Relaxed structures: RbCuVN2

In RbCuVN2, every V atom was replaced by Ti, Mn or Ta. Each began in the structure of RbCuVN2, and the atoms and the lattice relaxed within its symmetry.

RbCuTaN2 (P-4m2), held on the lattice of RbCuVN2, relaxed in PBE (VASP):
{"group": "P-4m2", "cell": {"a": 3.56, "c": 6.517}, "sites": [["Cu", "1d", 0, 0, 0.5], ["N", "2g", 0, 0.5, 0.6554], ["Rb", "1a", 0, 0, 0], ["Ta", "1c", 0.5, 0.5, 0.5]]}
